Relaxed structures from a DFT study of the aqueous cleavage of the Si-O bond of Si(OH)3-OH by water (helped by H3PO4); 3 further explicit waters

They can include metastable forms and fragments. Learned potentials proposed many of the starting structures.

The reactants' complex (15 H, 12 O, 1 P and 1 Si atoms, singlet), relaxed in B3LYP-D4 in a continuum of water:
29
pbc="F F F"
O 1.228 -2.294 -1.875
Si 0.904 -0.821 -2.49
O 1.551 -0.87 -3.991
O 1.615 0.361 -1.583
O -0.687 -0.481 -2.626
O -1.743 -1.302 1.069
O -0.193 1.748 1.409
P -0.913 1.95 0.101
O -1.98 3.132 0.208
O 0.086 2.49 -1.013
O -1.668 0.749 -0.432
O 1.878 0.005 1.074
O 0.614 -2.345 0.782
O -1.349 0.074 3.191
H 1.014 -2.442 -0.921
H 1.276 -0.203 -4.637
H 1.858 0.172 -0.637
H -1.116 -0.021 -1.86
H -1.739 -0.503 0.412
H -2.14 0.463 3.595
H 1.188 0.677 1.314
H -1.654 3.935 0.649
H 0.734 1.789 -1.306
H 0.848 -3.084 1.364
H 2.677 0.229 1.573
H 1.178 -1.573 1.05
H -0.854 -1.785 0.945
H -1.676 -0.847 1.989
H -0.938 0.797 2.647

The products' complex (15 H, 12 O, 1 P and 1 Si atoms, singlet), relaxed in B3LYP-D4 in a continuum of water:
29
pbc="F F F"
O -2.741 -0.859 0.163
Si -1.559 -1.731 0.868
O -0.934 -1.086 2.221
O -2.188 -3.143 1.405
O 2.829 1.954 2.375
O -0.438 -1.027 -2.745
O 3.053 1.5 -0.42
P 1.857 0.687 -0.739
O 1.912 -0.678 0.043
O 1.734 0.4 -2.276
O 0.477 1.368 -0.373
O -1.934 0.95 -1.682
O -0.335 -1.98 -0.214
O 0.19 1.416 2.2
H -2.511 -0.16 -0.5
H -0.515 -0.192 2.213
H -2.624 -3.724 0.765
H 0.295 1.444 0.625
H -1.139 -0.342 -2.634
H 3.371 1.304 2.848
H 3.043 1.822 1.424
H 1.073 -1.234 -0.012
H 0.94 -0.165 -2.544
H -2.46 1.705 -1.986
H -1.116 1.314 -1.28
H -0.478 -1.791 -1.177
H -0.61 -1.484 -3.583
H -0.334 2.129 2.597
H 1.144 1.605 2.421

An intermediate (15 H, 12 O, 1 P and 1 Si atoms, singlet), relaxed in B3LYP-D4 in a continuum of water:
29
pbc="F F F"
O 0.096 1.343 1.213
Si -1.177 1.219 0.15
O -2.356 2.356 0
O -1.271 -0.185 -0.713
O -0.092 2.072 -1.093
O -1.363 -1.689 2.567
O 2.056 -1.25 -1.099
P 1.752 -1.864 0.251
O 1.929 -0.737 1.382
O 0.182 -2.239 0.299
O 2.523 -3.061 0.682
O 0.148 -0.62 -2.914
O -2.213 0.47 1.513
O 2.295 1.38 -1.282
H -0.125 1.306 2.156
H -2.207 3.084 -0.621
H -0.831 -0.243 -1.608
H 0.931 1.795 -1.155
H -0.717 -2.038 1.913
H -0.846 -1.5 3.367
H -0.424 2.153 -2.003
H 1.359 0.061 1.257
H -0.405 -1.546 -0.11
H -0.175 -1.4 -3.39
H 0.883 -0.95 -2.335
H -3.169 0.396 1.349
H -1.891 -0.41 1.951
H 2.823 1.715 -0.541
H 2.284 0.383 -1.183

An intermediate (15 H, 12 O, 1 P and 1 Si atoms, singlet), relaxed in B3LYP-D4 in a continuum of water:
29
pbc="F F F"
O 0.693 -1.976 1.546
Si -0.105 -1.678 0.056
O 1.261 -0.985 -0.643
O -0.549 -3.235 -0.298
O -0.959 -1.344 -1.734
O -1.216 1.206 -2.437
O 2.217 2.062 1.379
P 0.915 2.403 0.579
O 1.007 1.653 -0.82
O -0.296 1.772 1.363
O 0.762 3.856 0.371
O -1.197 -0.58 0.656
O 2.397 -0.181 2.596
O -3.261 0.486 -0.699
H 0.142 -2.315 2.267
H 2.072 -1.109 -0.124
H -0.216 -3.892 0.332
H -1.003 -0.409 -2.088
H -0.625 -1.907 -2.45
H -1.165 1.489 -3.363
H 2.276 1.142 1.838
H 1.175 0.662 -0.787
H -2.705 0.938 -1.369
H -0.61 0.842 1.119
H -1.987 -0.279 0.129
H 3.286 -0.557 2.503
H 1.778 -0.864 2.22
H -0.444 1.603 -1.98
H -3.646 1.197 -0.164
